Relaxed surfaces of La9C56 (C2/m)

Miller indices refer to the conventional cell with roughly a = 9.9 Å, b = 4.3 Å, c = 34.9 Å, beta = 104.5°. A slab's termination, or an adsorbate's site, needn't be the most stable one. Unless it was free, the lattice is the bulk crystal's, which may come from another functional.

A (100) slab (168 C and 27 La atoms), relaxed in r2SCAN+rVV10 with the first 65 atoms held:
195
Lattice="4.3147 0 0 0 34.8592 0 0 0 27.8898" pbc="T T F"
La 0 20.02 12.614
La 0 0 12.74
La 2.157 23.61 12.661
La 0 27.416 12.678
La 2.157 31.107 12.715
La 2.157 3.752 12.765
La 0 7.443 12.802
La 2.157 11.249 12.819
La 0 14.839 12.865
C 1.442 17.41 15.049
C 2.873 17.41 15.049
C 0.721 18.653 15.009
C 3.593 18.653 15.009
C 1.437 19.899 14.998
C 2.878 19.899 14.998
C 0.72 21.147 15.044
C 3.595 21.147 15.044
C 0.718 1.236 15.148
C 3.597 1.236 15.148
C 1.437 22.395 15.061
C 2.877 22.395 15.061
C 0.719 23.638 15.073
C 3.595 23.638 15.073
C 1.44 24.885 15.069
C 2.874 24.885 15.069
C 0.72 26.131 15.068
C 3.595 26.131 15.068
C 1.437 27.375 15.073
C 2.877 27.375 15.073
C 0.718 28.622 15.093
C 3.596 28.622 15.093
C 1.438 29.869 15.11
C 2.877 29.869 15.11
C 0.719 31.111 15.119
C 3.595 31.111 15.119
C 1.44 32.358 15.126
C 2.875 32.358 15.126
C 0.72 33.605 15.134
C 3.595 33.605 15.134
C 1.437 34.849 15.139
C 2.877 34.849 15.139
C 1.438 2.483 15.155
C 2.877 2.483 15.155
C 0.72 3.726 15.163
C 3.595 3.726 15.163
C 1.439 4.973 15.181
C 2.876 4.973 15.181
C 0.72 6.219 15.201
C 3.595 6.219 15.201
C 1.438 7.464 15.206
C 2.877 7.464 15.206
C 0.717 8.71 15.204
C 3.598 8.71 15.204
C 1.438 9.957 15.201
C 2.877 9.957 15.201
C 0.72 11.2 15.213
C 3.595 11.2 15.213
C 1.438 12.448 15.23
C 2.877 12.448 15.23
C 0.715 16.185 15.225
C 3.6 16.185 15.225
C 0.721 13.695 15.275
C 3.594 13.695 15.275
C 1.436 14.942 15.264
C 2.879 14.942 15.264
La 2.157 21.202 7.938
La 0 24.899 7.922
La 2.157 1.277 8.015
La 0 5.022 8.038
La 2.157 28.668 7.955
La 0 32.406 7.985
La 2.157 8.745 8.072
La 0 12.523 8.085
La 2.157 16.175 8.173
C 1.435 19.919 10.225
C 2.879 19.919 10.225
C 0.722 21.168 10.202
C 3.593 21.168 10.202
C 1.437 22.416 10.218
C 2.877 22.416 10.218
C 0.719 23.664 10.222
C 3.596 23.664 10.222
C 1.438 24.907 10.233
C 2.877 24.907 10.233
C 0.718 26.153 10.238
C 3.597 26.153 10.238
C 1.438 27.399 10.245
C 2.877 27.399 10.245
C 1.438 0.015 10.309
C 2.877 0.015 10.309
C 0.72 1.26 10.319
C 3.595 1.26 10.319
C 1.439 2.506 10.326
C 2.876 2.506 10.326
C 0.719 3.752 10.33
C 3.596 3.752 10.33
C 1.438 4.997 10.338
C 2.877 4.997 10.338
C 0.714 18.678 10.266
C 3.601 18.678 10.266
C 0.72 28.644 10.252
C 3.594 28.644 10.252
C 1.439 29.89 10.266
C 2.876 29.89 10.266
C 0.719 31.138 10.277
C 3.596 31.138 10.277
C 1.438 32.381 10.291
C 2.877 32.381 10.291
C 0.719 33.627 10.302
C 3.596 33.627 10.302
C 0.718 6.242 10.353
C 3.596 6.242 10.353
C 1.438 7.49 10.367
C 2.877 7.49 10.367
C 0.72 8.734 10.379
C 3.595 8.734 10.379
C 1.439 9.98 10.381
C 2.876 9.98 10.381
C 0.718 11.226 10.375
C 3.597 11.226 10.375
C 1.437 12.47 10.388
C 2.878 12.47 10.388
C 0.719 13.715 10.409
C 3.595 13.715 10.409
C 1.442 17.452 10.436
C 2.873 17.452 10.436
C 1.436 14.962 10.456
C 2.878 14.962 10.456
C 0.722 16.211 10.466
C 3.593 16.211 10.466
La 2.157 18.81 17.426
La 0 22.34 17.48
La 2.157 26.167 17.501
La 0 29.835 17.53
La 0 2.46 17.579
La 2.157 6.213 17.622
La 0 9.959 17.642
La 2.157 13.518 17.642
La 2.157 33.615 17.559
C 0.716 16.158 19.872
C 3.598 16.158 19.872
C 1.436 17.401 19.864
C 2.878 17.401 19.864
C 0.721 18.646 19.884
C 3.594 18.646 19.884
C 1.44 19.889 19.925
C 2.874 19.889 19.925
C 0.719 21.137 19.934
C 3.596 21.137 19.934
C 1.435 22.381 19.936
C 2.879 22.381 19.936
C 0.719 23.623 19.929
C 3.596 23.623 19.929
C 1.439 24.874 19.938
C 2.875 24.874 19.938
C 0.718 1.221 20.03
C 3.597 1.221 20.03
C 1.436 2.464 20.035
C 2.879 2.464 20.035
C 0.718 3.708 20.042
C 3.597 3.708 20.042
C 1.436 14.92 19.989
C 2.878 14.92 19.989
C 0.722 26.116 19.953
C 3.593 26.116 19.953
C 1.44 27.359 19.971
C 2.875 27.359 19.971
C 0.718 28.608 19.981
C 3.597 28.608 19.981
C 1.436 29.851 19.984
C 2.879 29.851 19.984
C 0.718 31.095 19.987
C 3.597 31.095 19.987
C 1.44 32.345 19.999
C 2.875 32.345 19.999
C 0.721 33.587 20.011
C 3.593 33.587 20.011
C 1.44 34.831 20.022
C 2.875 34.831 20.022
C 1.44 4.958 20.061
C 2.874 4.958 20.061
C 0.721 6.201 20.071
C 3.593 6.201 20.071
C 1.44 7.444 20.082
C 2.875 7.444 20.082
C 0.719 8.695 20.085
C 3.595 8.695 20.085
C 1.435 9.938 20.1
C 2.879 9.938 20.1
C 0.719 11.183 20.105
C 3.596 11.183 20.105
C 1.44 12.433 20.118
C 2.874 12.433 20.118
C 0.72 13.676 20.066
C 3.595 13.676 20.066

A (001) slab (112 C and 18 La atoms), relaxed in r2SCAN+rVV10 with the first 92 atoms held:
130
Lattice="4.3147 0 0 0 9.9167 0 0 0 49.3463" pbc="T T F"
C 0.718 3.866 13.251
C 3.596 3.866 13.251
C 1.439 8.824 13.251
C 2.876 8.824 13.251
C 1.437 4.165 14.461
C 2.877 4.165 14.461
C 0.72 9.123 14.461
C 3.595 9.123 14.461
La 0 1.838 15.033
La 2.157 6.797 15.033
C 0.72 4.478 15.666
C 3.595 4.478 15.666
C 1.438 9.436 15.666
C 2.877 9.436 15.666
C 1.44 4.797 16.87
C 2.874 4.797 16.87
C 0.717 9.755 16.87
C 3.598 9.755 16.87
C 1.438 0.16 18.075
C 2.877 0.16 18.075
C 0.719 5.118 18.075
C 3.595 5.118 18.075
La 2.157 2.793 18.717
La 0 7.751 18.717
C 0.72 0.465 19.28
C 3.595 0.465 19.28
C 1.437 5.424 19.28
C 2.877 5.424 19.28
C 1.438 0.767 20.491
C 2.877 0.767 20.491
C 0.72 5.725 20.491
C 3.595 5.725 20.491
C 0.721 1.041 21.709
C 3.594 1.041 21.709
C 1.437 6 21.709
C 2.878 6 21.709
La 0 3.664 22.2
La 2.157 8.622 22.2
C 1.436 1.37 22.912
C 2.879 1.37 22.912
C 0.721 6.328 22.912
C 3.593 6.328 22.912
C 0.715 1.725 24.103
C 3.6 1.725 24.103
C 1.442 6.683 24.103
C 2.873 6.683 24.103
C 1.442 2.208 25.243
C 2.873 2.208 25.243
C 0.715 7.166 25.243
C 3.6 7.166 25.243
C 0.721 2.563 26.435
C 3.593 2.563 26.435
C 1.436 7.521 26.435
C 2.879 7.521 26.435
La 2.157 0.269 27.146
La 0 5.227 27.146
C 1.437 2.891 27.637
C 2.878 2.891 27.637
C 0.721 7.85 27.637
C 3.594 7.85 27.637
C 0.72 3.166 28.855
C 3.595 3.166 28.855
C 1.438 8.124 28.855
C 2.877 8.124 28.855
C 1.437 3.467 30.066
C 2.877 3.467 30.066
C 0.72 8.426 30.066
C 3.595 8.426 30.066
La 0 1.14 30.629
La 2.157 6.098 30.629
C 0.719 3.773 31.271
C 3.595 3.773 31.271
C 1.438 8.731 31.271
C 2.877 8.731 31.271
C 1.44 4.094 32.476
C 2.874 4.094 32.476
C 0.717 9.053 32.476
C 3.598 9.053 32.476
C 0.72 4.413 33.68
C 3.595 4.413 33.68
C 1.438 9.372 33.68
C 2.877 9.372 33.68
La 2.157 2.094 34.313
La 0 7.053 34.313
C 1.437 4.726 34.885
C 2.877 4.726 34.885
C 0.72 9.685 34.885
C 3.595 9.685 34.885
C 1.439 0.067 36.095
C 2.876 0.067 36.095
C 0.718 5.025 36.095
C 3.596 5.025 36.095
La 0 0.371 7.161
C 1.461 8.684 8.436
C 2.853 8.684 8.436
C 0.695 2.186 8.688
C 3.62 2.186 8.688
C 1.436 3.012 9.595
C 2.878 3.012 9.595
C 0.719 8.235 9.594
C 3.596 8.235 9.594
La 2.157 0.639 10.347
C 0.721 3.314 10.819
C 3.594 3.314 10.819
C 1.431 8.099 10.86
C 2.884 8.099 10.86
La 0 5.899 11.548
C 1.439 3.558 12.044
C 2.876 3.558 12.044
C 0.719 8.502 12.054
C 3.596 8.502 12.054
C 0.718 0.374 37.303
C 3.596 0.374 37.303
C 1.438 5.348 37.292
C 2.876 5.348 37.292
La 2.157 7.95 37.798
C 1.437 0.618 38.527
C 2.878 0.618 38.527
C 0.727 5.75 38.487
C 3.588 5.75 38.487
La 0 3.294 39
C 0.721 0.921 39.751
C 3.594 0.921 39.751
C 1.439 5.614 39.752
C 2.876 5.614 39.752
C 1.463 1.747 40.658
C 2.852 1.747 40.658
C 0.696 5.166 40.91
C 3.619 5.166 40.91
La 2.157 3.562 42.186

A (001) slab (224 C and 36 La atoms), relaxed in r2SCAN+rVV10 with the first 86 atoms held:
260
Lattice="4.3147 0 0 0 9.9167 0 0 0 83.0526" pbc="T T F"
La 0 1.14 30.629
La 2.157 6.098 30.629
C 0.719 3.773 31.271
C 3.595 3.773 31.271
C 1.438 8.731 31.271
C 2.877 8.731 31.271
C 1.44 4.094 32.476
C 2.874 4.094 32.476
C 0.717 9.053 32.476
C 3.598 9.053 32.476
C 0.72 4.413 33.68
C 3.595 4.413 33.68
C 1.438 9.372 33.68
C 2.877 9.372 33.68
La 2.157 2.094 34.313
La 0 7.053 34.313
C 1.437 4.726 34.885
C 2.877 4.726 34.885
C 0.72 9.685 34.885
C 3.595 9.685 34.885
C 1.439 0.067 36.095
C 2.876 0.067 36.095
C 0.718 5.025 36.095
C 3.596 5.025 36.095
C 0.72 0.367 37.305
C 3.595 0.367 37.305
C 1.438 5.326 37.305
C 2.877 5.326 37.305
La 0 3 37.892
La 2.157 7.958 37.892
C 1.438 0.676 38.509
C 2.877 0.676 38.509
C 0.719 5.635 38.509
C 3.595 5.635 38.509
C 0.718 0.988 39.717
C 3.597 0.988 39.717
C 1.44 5.946 39.717
C 2.875 5.946 39.717
C 1.437 1.297 40.924
C 2.877 1.297 40.924
C 0.72 6.256 40.924
C 3.595 6.256 40.924
La 2.157 3.933 41.526
La 0 8.891 41.526
C 0.72 1.61 42.129
C 3.595 1.61 42.129
C 1.437 6.568 42.129
C 2.877 6.568 42.129
C 1.44 1.919 43.336
C 2.875 1.919 43.336
C 0.718 6.878 43.336
C 3.597 6.878 43.336
C 0.719 2.23 44.543
C 3.595 2.23 44.543
C 1.438 7.189 44.543
C 2.877 7.189 44.543
La 0 4.866 45.161
La 2.157 9.824 45.161
C 1.438 2.539 45.747
C 2.877 2.539 45.747
C 0.72 7.498 45.747
C 3.595 7.498 45.747
C 0.718 2.84 46.957
C 3.596 2.84 46.957
C 1.439 7.799 46.957
C 2.876 7.799 46.957
C 1.437 3.139 48.168
C 2.877 3.139 48.168
C 0.72 8.097 48.168
C 3.595 8.097 48.168
La 0 0.813 48.739
La 2.157 5.771 48.739
C 0.72 3.452 49.372
C 3.595 3.452 49.372
C 1.438 8.41 49.372
C 2.877 8.41 49.372
C 1.44 3.771 50.577
C 2.874 3.771 50.577
C 0.717 8.729 50.577
C 3.598 8.729 50.577
C 0.719 4.092 51.781
C 3.595 4.092 51.781
C 1.438 9.051 51.781
C 2.877 9.051 51.781
La 2.157 1.767 52.423
La 0 6.725 52.423
La 0 0.254 7.184
C 1.462 8.578 8.472
C 2.853 8.578 8.472
C 0.694 2.09 8.692
C 3.62 2.09 8.692
C 1.436 2.925 9.591
C 2.878 2.925 9.591
C 0.719 8.147 9.638
C 3.596 8.147 9.638
La 2.157 0.559 10.358
C 0.72 3.232 10.814
C 3.595 3.232 10.814
C 1.43 8.032 10.906
C 2.885 8.032 10.906
La 0 5.828 11.56
C 1.44 3.471 12.038
C 2.874 3.471 12.038
C 0.719 8.454 12.095
C 3.595 8.454 12.095
C 0.721 3.759 13.249
C 3.593 3.759 13.249
C 1.441 8.829 13.278
C 2.874 8.829 13.278
C 1.435 4.092 14.459
C 2.879 4.092 14.459
C 0.723 9.1 14.49
C 3.592 9.1 14.49
La 2.157 6.739 14.964
La 0 1.806 15.145
C 0.72 4.437 15.657
C 3.594 4.437 15.657
C 1.438 9.383 15.701
C 2.877 9.383 15.701
C 1.44 4.772 16.86
C 2.875 4.772 16.86
C 0.718 9.692 16.908
C 3.597 9.692 16.908
C 1.438 0.111 18.107
C 2.877 0.111 18.107
C 0.719 5.09 18.067
C 3.596 5.09 18.067
La 2.157 2.757 18.678
La 0 7.721 18.785
C 0.72 0.437 19.306
C 3.595 0.437 19.306
C 1.437 5.379 19.278
C 2.877 5.379 19.278
C 1.438 0.754 20.51
C 2.877 0.754 20.51
C 0.72 5.668 20.494
C 3.595 5.668 20.494
C 0.72 1.021 21.728
C 3.595 1.021 21.728
C 1.436 5.962 21.709
C 2.879 5.962 21.709
La 0 3.643 22.243
La 2.157 8.586 22.195
C 1.436 1.345 22.93
C 2.878 1.345 22.93
C 0.722 6.298 22.912
C 3.593 6.298 22.912
C 0.716 1.699 24.121
C 3.599 1.699 24.121
C 1.442 6.658 24.104
C 2.873 6.658 24.104
C 1.441 2.205 25.249
C 2.874 2.205 25.249
C 0.715 7.149 25.242
C 3.6 7.149 25.242
C 0.721 2.558 26.441
C 3.593 2.558 26.441
C 1.436 7.511 26.432
C 2.879 7.511 26.432
La 2.157 0.263 27.141
La 0 5.219 27.145
C 1.437 2.886 27.643
C 2.878 2.886 27.643
C 0.721 7.843 27.635
C 3.594 7.843 27.635
C 0.719 3.164 28.859
C 3.595 3.164 28.859
C 1.437 8.123 28.853
C 2.877 8.123 28.853
C 1.438 3.466 30.067
C 2.877 3.466 30.067
C 0.72 8.425 30.065
C 3.594 8.425 30.065
C 1.437 4.399 52.988
C 2.878 4.399 52.988
C 0.72 9.357 52.985
C 3.595 9.357 52.985
C 0.72 4.701 54.199
C 3.595 4.701 54.199
C 1.438 9.66 54.194
C 2.877 9.66 54.194
C 0.72 0.021 55.41
C 3.594 0.021 55.41
C 1.437 4.98 55.418
C 2.878 4.98 55.418
La 0 2.644 55.912
La 2.157 7.604 55.907
C 1.436 0.349 56.611
C 2.879 0.349 56.611
C 0.721 5.312 56.621
C 3.593 5.312 56.621
C 0.716 0.701 57.803
C 3.598 0.701 57.803
C 1.442 5.675 57.811
C 2.872 5.675 57.811
C 1.441 1.208 58.932
C 2.873 1.208 58.932
C 0.715 6.166 58.949
C 3.599 6.166 58.949
C 0.721 1.562 60.123
C 3.594 1.562 60.123
C 1.436 6.526 60.14
C 2.879 6.526 60.14
La 2.157 9.181 60.81
La 0 4.238 60.857
C 1.437 1.886 61.324
C 2.877 1.886 61.324
C 0.721 6.862 61.344
C 3.593 6.862 61.344
C 0.719 2.153 62.542
C 3.595 2.153 62.542
C 1.437 7.156 62.559
C 2.877 7.156 62.559
C 1.437 2.47 63.747
C 2.877 2.47 63.747
C 0.72 7.444 63.775
C 3.595 7.444 63.775
La 2.157 5.102 64.268
La 0 0.15 64.375
C 0.719 2.796 64.946
C 3.595 2.796 64.946
C 1.439 7.734 64.985
C 2.876 7.734 64.985
C 1.44 3.131 66.145
C 2.875 3.131 66.145
C 0.717 8.052 66.192
C 3.597 8.052 66.192
C 0.719 3.441 67.351
C 3.595 3.441 67.351
C 1.437 8.387 67.395
C 2.878 8.387 67.395
La 2.157 1.101 67.908
La 0 6.085 68.089
C 1.435 3.724 68.563
C 2.88 3.724 68.563
C 0.722 8.732 68.594
C 3.593 8.732 68.594
C 0.716 3.994 69.775
C 3.598 3.994 69.775
C 1.436 9.065 69.804
C 2.879 9.065 69.804
C 1.438 4.37 70.957
C 2.877 4.37 70.957
C 0.717 9.353 71.015
C 3.598 9.353 71.015
La 2.157 6.995 71.493
C 0.727 4.792 72.146
C 3.587 4.792 72.146
C 1.437 9.591 72.239
C 2.877 9.591 72.239
La 0 2.348 72.695
C 1.438 4.676 73.414
C 2.876 4.676 73.414
C 0.721 9.899 73.461
C 3.594 9.899 73.461
C 1.463 0.817 74.361
C 2.852 0.817 74.361
C 0.696 4.245 74.58
C 3.619 4.245 74.58
La 2.157 2.653 75.869

A (100) slab (168 C and 27 La atoms), relaxed in r2SCAN+rVV10 with the first 74 atoms held:
195
Lattice="4.3147 0 0 0 34.8592 0 0 0 30.2739" pbc="T T F"
La 2.157 18.756 12.614
La 0 22.346 12.661
La 2.157 26.151 12.678
La 0 29.842 12.715
La 2.157 33.595 12.74
La 0 2.488 12.765
La 2.157 6.179 12.802
La 0 9.984 12.819
La 2.157 13.574 12.865
C 0.715 16.145 15.049
C 3.6 16.145 15.049
C 1.436 17.388 15.009
C 2.879 17.388 15.009
C 0.721 18.635 14.998
C 3.594 18.635 14.998
C 1.438 19.882 15.044
C 2.877 19.882 15.044
C 0.72 21.13 15.061
C 3.595 21.13 15.061
C 1.438 22.373 15.073
C 2.877 22.373 15.073
C 0.717 23.62 15.069
C 3.598 23.62 15.069
C 1.438 24.866 15.068
C 2.877 24.866 15.068
C 0.72 26.111 15.073
C 3.595 26.111 15.073
C 1.439 27.357 15.093
C 2.876 27.357 15.093
C 0.72 28.604 15.11
C 3.595 28.604 15.11
C 1.438 29.847 15.119
C 2.877 29.847 15.119
C 0.718 31.094 15.126
C 3.597 31.094 15.126
C 1.437 32.34 15.134
C 2.877 32.34 15.134
C 0.72 33.584 15.139
C 3.595 33.584 15.139
C 1.44 34.831 15.148
C 2.875 34.831 15.148
C 0.719 1.218 15.155
C 3.595 1.218 15.155
C 1.438 2.461 15.163
C 2.877 2.461 15.163
C 0.718 3.708 15.181
C 3.596 3.708 15.181
C 1.437 4.955 15.201
C 2.877 4.955 15.201
C 0.72 6.199 15.206
C 3.595 6.199 15.206
C 1.44 7.445 15.204
C 2.874 7.445 15.204
C 0.719 8.692 15.201
C 3.595 8.692 15.201
C 1.437 9.935 15.213
C 2.877 9.935 15.213
C 0.72 11.183 15.23
C 3.595 11.183 15.23
C 1.442 14.92 15.225
C 2.873 14.92 15.225
C 1.437 12.43 15.275
C 2.878 12.43 15.275
C 0.721 13.677 15.264
C 3.593 13.677 15.264
La 0 17.491 17.409
La 2.157 21.081 17.455
La 0 24.887 17.472
La 2.157 28.578 17.509
La 0 32.33 17.534
La 2.157 1.223 17.559
La 0 4.914 17.596
La 2.157 8.72 17.613
La 0 12.31 17.659
La 2.157 23.658 7.927
La 0 20.067 7.955
La 0 27.404 7.954
La 2.157 31.158 7.988
La 0 34.722 8.071
C 0.722 18.63 10.21
C 3.593 18.63 10.21
C 1.435 19.884 10.21
C 2.88 19.884 10.21
C 0.722 21.138 10.248
C 3.593 21.138 10.248
C 1.438 22.391 10.229
C 2.876 22.391 10.229
C 0.72 23.637 10.241
C 3.595 23.637 10.241
C 1.44 24.886 10.248
C 2.875 24.886 10.248
C 0.72 26.135 10.247
C 3.595 26.135 10.247
C 1.436 0.024 10.35
C 2.878 0.024 10.35
C 0.722 1.278 10.313
C 3.593 1.278 10.313
C 1.439 2.526 10.299
C 2.875 2.526 10.299
C 0.717 3.76 10.313
C 3.598 3.76 10.313
C 1.441 5.003 10.321
C 2.874 5.003 10.321
C 0.721 6.24 10.341
C 3.594 6.24 10.341
C 1.44 17.381 10.266
C 2.875 17.381 10.266
C 1.437 27.384 10.254
C 2.878 27.384 10.254
C 0.719 28.633 10.266
C 3.596 28.633 10.266
C 1.439 29.884 10.283
C 2.876 29.884 10.283
C 0.72 31.13 10.304
C 3.595 31.13 10.304
C 1.439 32.379 10.315
C 2.876 32.379 10.315
C 1.44 7.477 10.356
C 2.875 7.477 10.356
C 0.718 8.721 10.362
C 3.597 8.721 10.362
C 1.436 9.958 10.357
C 2.878 9.958 10.357
C 0.718 11.196 10.36
C 3.597 11.196 10.36
C 1.441 12.439 10.369
C 2.874 12.439 10.369
C 0.72 13.676 10.397
C 3.595 13.676 10.397
C 1.437 14.915 10.401
C 2.878 14.915 10.401
C 0.716 16.153 10.39
C 3.599 16.153 10.39
C 0.722 33.631 10.355
C 3.593 33.631 10.355
C 0.722 1.173 19.949
C 3.592 1.173 19.949
C 1.441 14.916 19.884
C 2.873 14.916 19.884
C 0.721 16.154 19.874
C 3.594 16.154 19.874
C 1.437 17.394 19.877
C 2.878 17.394 19.877
C 0.717 18.633 19.904
C 3.598 18.633 19.904
C 1.44 19.876 19.915
C 2.875 19.876 19.915
C 0.721 21.115 19.917
C 3.594 21.115 19.917
C 1.439 22.353 19.912
C 2.876 22.353 19.912
C 0.718 23.598 19.918
C 3.597 23.598 19.918
C 1.437 24.837 19.931
C 2.878 24.837 19.931
C 0.717 26.075 19.949
C 3.598 26.075 19.949
C 1.437 34.779 19.947
C 2.878 34.779 19.947
C 1.439 2.427 19.993
C 2.876 2.427 19.993
C 0.721 3.677 20.014
C 3.594 3.677 20.014
C 1.438 4.926 20.025
C 2.876 4.926 20.025
C 0.718 6.175 20.031
C 3.596 6.175 20.031
C 1.438 7.426 20.035
C 2.877 7.426 20.035
C 0.719 8.673 20.047
C 3.595 8.673 20.047
C 1.436 9.927 20.024
C 2.879 9.927 20.024
C 0.717 13.686 20.007
C 3.597 13.686 20.007
C 1.44 27.319 19.96
C 2.875 27.319 19.96
C 0.721 28.557 19.97
C 3.594 28.557 19.97
C 1.44 29.796 19.977
C 2.875 29.796 19.977
C 0.717 31.041 19.984
C 3.597 31.041 19.984
C 1.439 32.275 19.997
C 2.875 32.275 19.997
C 0.722 33.524 19.986
C 3.593 33.524 19.986
C 0.722 11.182 20.065
C 3.592 11.182 20.065
C 1.435 12.437 20.063
C 2.879 12.437 20.063
La 0 0.072 22.228
La 2.157 3.641 22.319
La 2.157 10.99 22.318
La 0 7.415 22.353

A (201) slab (168 C and 27 La atoms), relaxed in r2SCAN+rVV10:
195
Lattice="4.3147 0 0 2.1573 36.4406 0 0 0 29.2302" pbc="T T F"
C 0.716 7.959 7.9
C 3.596 7.959 7.9
C 1.432 6.714 7.995
C 2.88 6.714 7.995
C 1.441 9.187 8.014
C 2.872 9.187 8.014
C 0.715 10.413 8.175
C 3.597 10.413 8.175
La 2.159 25.546 8.273
C 1.436 11.631 8.372
C 2.876 11.631 8.372
C 0.698 5.659 8.614
C 3.614 5.659 8.614
C 3.596 12.847 8.563
C 5.031 12.847 8.563
La 4.315 29.068 8.731
C 1.438 14.07 8.762
C 2.875 14.07 8.761
C 3.593 15.289 8.947
C 5.035 15.289 8.947
C 1.439 16.505 9.145
C 2.874 16.506 9.144
La 2.157 32.714 9.232
C 3.598 17.729 9.338
C 5.029 17.729 9.337
C 1.437 18.939 9.57
C 2.876 18.939 9.57
La 4.311 36.32 9.659
C 3.594 20.152 9.796
C 5.034 20.152 9.796
La 4.31 3.716 9.924
C 1.441 21.362 10.029
C 2.872 21.362 10.028
C 3.598 22.586 10.143
C 5.03 22.586 10.143
C 1.435 23.82 10.299
C 2.878 23.82 10.299
La 2.157 7.398 10.393
C 3.592 25.056 10.482
C 5.036 25.056 10.482
C 2.877 26.285 10.702
C 5.75 26.285 10.702
La 4.315 11.278 10.83
C 3.596 27.522 10.854
C 5.032 27.522 10.855
C 2.876 28.751 11.03
C 5.752 28.751 11.031
C 3.597 29.982 11.201
C 5.031 29.982 11.202
La 2.159 14.911 11.377
C 2.876 31.214 11.374
C 5.752 31.214 11.374
C 3.594 32.448 11.532
C 5.034 32.448 11.531
C 2.875 33.683 11.67
C 5.753 33.683 11.669
C 3.595 34.921 11.828
C 5.033 34.921 11.827
La 4.316 18.432 11.97
C 2.877 36.156 11.966
C 5.752 36.156 11.965
C 1.437 0.959 12.083
C 2.877 0.959 12.083
C 0.719 2.192 12.248
C 3.595 2.192 12.248
C 1.439 3.429 12.361
C 2.875 3.429 12.362
C 0.717 4.672 12.475
C 3.597 4.672 12.476
C 1.437 5.912 12.635
C 2.877 5.912 12.635
La 4.315 23.598 12.711
C 0.719 7.149 12.783
C 3.595 7.149 12.782
C 1.439 8.39 12.933
C 2.876 8.39 12.932
C 0.72 9.631 13.057
C 3.594 9.63 13.057
C 1.438 10.865 13.226
C 2.877 10.865 13.226
La 2.158 27.167 13.264
C 0.717 12.098 13.414
C 3.598 12.098 13.415
C 1.439 13.332 13.592
C 2.876 13.332 13.592
C 3.595 14.563 13.768
C 5.034 14.563 13.767
La 4.315 30.898 13.794
C 1.438 15.796 13.963
C 2.877 15.796 13.964
C 3.593 17.022 14.201
C 5.036 17.022 14.202
La 2.157 34.589 14.23
C 1.436 18.259 14.372
C 2.879 18.259 14.371
La 2.157 1.884 14.615
C 3.6 19.488 14.558
C 5.029 19.488 14.559
C 1.443 20.721 14.671
C 2.872 20.721 14.672
C 3.593 21.95 14.859
C 5.036 21.95 14.858
La 4.315 5.62 15
C 1.436 23.188 15.028
C 2.879 23.188 15.029
C 3.595 24.414 15.266
C 5.034 24.414 15.267
La 2.157 9.312 15.436
C 2.877 25.647 15.463
C 5.753 25.647 15.463
C 3.596 26.877 15.639
C 5.033 26.877 15.639
C 2.874 28.112 15.815
C 5.755 28.111 15.816
La 4.314 13.042 15.967
C 3.595 29.345 16.004
C 5.034 29.345 16.005
C 2.878 30.579 16.173
C 5.752 30.579 16.173
C 3.596 31.82 16.298
C 5.033 31.82 16.297
C 2.877 33.06 16.448
C 5.753 33.06 16.447
La 2.157 16.612 16.519
C 3.595 34.297 16.596
C 5.035 34.297 16.595
C 2.875 35.537 16.754
C 5.755 35.537 16.755
C 1.439 0.34 16.868
C 2.876 0.34 16.87
C 0.719 1.577 16.982
C 3.596 1.577 16.982
C 1.438 2.81 17.148
C 2.878 2.81 17.147
C 0.72 4.053 17.265
C 3.595 4.053 17.264
La 2.156 21.778 17.26
C 1.439 5.288 17.403
C 2.877 5.288 17.402
C 0.719 6.526 17.561
C 3.597 6.526 17.56
C 1.438 7.762 17.699
C 2.878 7.762 17.698
C 0.72 8.995 17.856
C 3.596 8.995 17.856
La 4.313 25.298 17.854
C 1.441 10.227 18.028
C 2.875 10.227 18.029
C 0.72 11.459 18.199
C 3.596 11.459 18.2
C 1.44 12.687 18.376
C 2.876 12.687 18.376
La 2.157 28.932 18.4
C 3.595 13.925 18.528
C 5.036 13.925 18.529
C 1.436 15.154 18.748
C 2.88 15.154 18.748
La 4.315 32.811 18.837
C 3.594 16.389 18.931
C 5.037 16.389 18.931
C 1.442 17.623 19.087
C 2.874 17.623 19.087
C 3.6 18.847 19.202
C 5.031 18.847 19.202
La 0.005 0.052 19.307
C 1.438 20.057 19.434
C 2.878 20.057 19.435
La 2.161 3.89 19.571
C 3.596 21.271 19.66
C 5.035 21.271 19.66
C 1.443 22.48 19.893
C 2.874 22.481 19.893
La 4.315 7.496 19.998
C 3.598 23.704 20.086
C 5.033 23.704 20.086
C 2.879 24.921 20.284
C 5.752 24.921 20.283
La 2.157 11.141 20.499
C 3.597 26.139 20.469
C 5.034 26.139 20.469
C 2.858 34.55 20.616
C 5.774 34.551 20.616
C 2.876 27.362 20.667
C 5.756 27.362 20.667
C 3.596 28.579 20.858
C 5.036 28.579 20.859
La 4.313 14.664 20.957
C 2.875 29.797 21.055
C 5.757 29.797 21.055
C 3.6 31.022 21.216
C 5.031 31.022 21.216
C 3.592 33.495 21.235
C 5.04 33.496 21.235
C 2.876 32.251 21.33
C 5.756 32.251 21.33
